Relaxed point defects in Fe3Co (Fm-3m)

Each is one defect in a periodic cell, named by the atoms that it adds and removes. Nearby atoms may have rearranged, and its site needn't be the most stable one. Unless it was free, the lattice is the bulk crystal's, which may come from another functional.

One Fe vacancy (Co16Fe47, net moment 156.2 μB), relaxed in r2SCAN:
63
Lattice="-5.6765 5.6765 -5.6765 5.6765 5.6765 -5.6765 5.6765 -5.6765 -5.6765" pbc="T T T"
Fe 4.252 4.252 -12.773
Fe 2.822 2.822 -11.353
Co 5.676 2.838 -11.353
Co 2.838 5.676 -11.353
Fe 1.365 1.365 -9.988
Fe 4.257 1.424 -9.929
Fe 7.096 1.424 -9.929
Fe 1.424 4.257 -9.929
Fe 4.252 4.252 -9.933
Fe 1.424 7.096 -9.929
Co 0 0 -8.481
Fe 2.822 0 -8.531
Co 5.676 0 -8.515
Fe 8.531 0 -8.531
Fe 0 2.822 -8.531
Co 2.838 2.838 -8.515
Fe 5.676 2.854 -8.499
Co 0 5.676 -8.515
Fe 2.854 5.676 -8.499
Fe 0 8.531 -8.531
Fe 1.424 -1.424 -7.096
Fe 4.252 -1.42 -7.101
Fe 7.101 -1.42 -7.101
Fe -1.424 1.424 -7.096
Fe 1.424 1.424 -7.096
Fe 4.252 1.42 -7.101
Fe 7.101 1.42 -7.101
Fe -1.42 4.252 -7.101
Fe 1.42 4.252 -7.101
Fe -1.42 7.101 -7.101
Fe 1.42 7.101 -7.101
Fe 4.312 4.312 -7.041
Fe 2.854 -2.854 -5.676
Co 5.676 -2.804 -5.676
Fe 0 0 -5.676
Co 2.838 0 -5.676
Fe 5.676 0 -5.676
Co 0 2.838 -5.676
Co 5.676 2.804 -5.676
Fe -2.854 2.854 -5.676
Fe 2.854 2.854 -5.676
Co -2.804 5.676 -5.676
Fe 0 5.676 -5.676
Co 2.804 5.676 -5.676
Fe 4.312 -4.312 -4.312
Fe 1.424 -1.424 -4.257
Fe 4.252 -1.42 -4.252
Fe -1.424 1.424 -4.257
Fe 1.424 1.424 -4.257
Fe 4.252 1.42 -4.252
Fe -4.312 4.312 -4.312
Fe -1.42 4.252 -4.252
Fe 1.42 4.252 -4.252
Fe 4.312 4.312 -4.312
Co 0 0 -2.872
Co 2.838 -2.838 -2.838
Fe 2.822 0 -2.822
Co -2.838 2.838 -2.838
Fe 0 2.822 -2.822
Co 2.838 2.838 -2.838
Fe 1.365 -1.365 -1.365
Fe -1.365 1.365 -1.365
Fe 1.365 1.365 -1.365

One Co vacancy (Co15Fe48, net moment 156.3 μB), relaxed in r2SCAN:
63
Lattice="-5.6765 5.6765 -5.6765 5.6765 5.6765 -5.6765 5.6765 -5.6765 -5.6765" pbc="T T T"
Fe 4.261 4.261 -15.612
Fe 7.092 1.418 -12.768
Fe 4.261 4.261 -12.771
Fe 7.092 4.259 -12.768
Fe 1.418 7.092 -12.768
Fe 4.259 7.092 -12.768
Fe 2.838 2.838 -11.385
Co 2.838 0.009 -11.344
Co 0.009 2.838 -11.344
Co 5.668 2.838 -11.344
Co 2.838 5.668 -11.344
Fe 7.092 -1.415 -9.935
Fe 7.094 1.415 -9.937
Fe 9.935 1.415 -9.937
Fe 1.466 1.466 -9.887
Fe 4.211 1.466 -9.887
Fe 1.466 4.211 -9.887
Fe 4.211 4.211 -9.887
Fe -1.415 7.092 -9.935
Fe 1.415 7.094 -9.937
Fe 1.415 9.935 -9.937
Co 0.009 0.009 -8.515
Fe 2.838 -0.032 -8.515
Co 5.668 0.009 -8.515
Fe 8.515 0 -8.515
Fe -0.032 2.838 -8.515
Fe 5.708 2.838 -8.515
Co 0.009 5.668 -8.515
Fe 2.838 5.708 -8.515
Co 5.668 5.668 -8.515
Fe 0 8.515 -8.515
Fe 4.261 -4.259 -7.092
Fe 4.261 -1.418 -7.092
Fe 7.092 -1.415 -7.094
Fe 1.466 1.466 -7.142
Fe 4.211 1.466 -7.142
Fe 1.466 4.211 -7.142
Fe 4.211 4.211 -7.142
Fe -4.259 4.261 -7.092
Fe -1.418 4.261 -7.092
Fe -1.415 7.092 -7.094
Fe 2.838 -2.838 -5.676
Fe 0 0 -5.676
Co 2.838 0.009 -5.685
Fe 5.676 0 -5.676
Fe -2.838 2.838 -5.676
Co 0.009 2.838 -5.685
Co 5.668 2.838 -5.685
Fe 0 5.676 -5.676
Co 2.838 5.668 -5.685
Fe 2.838 2.838 -5.645
Fe 1.418 -1.415 -4.261
Fe 4.259 -1.415 -4.261
Fe -1.415 1.418 -4.261
Fe 1.415 1.415 -4.259
Fe -1.415 4.259 -4.261
Co 2.838 -2.838 -2.838
Fe 2.838 0 -2.838
Co -2.838 2.838 -2.838
Fe 0 2.838 -2.838
Co 2.838 2.838 -2.838
Fe 1.415 1.415 -1.418
Fe 0 0 0
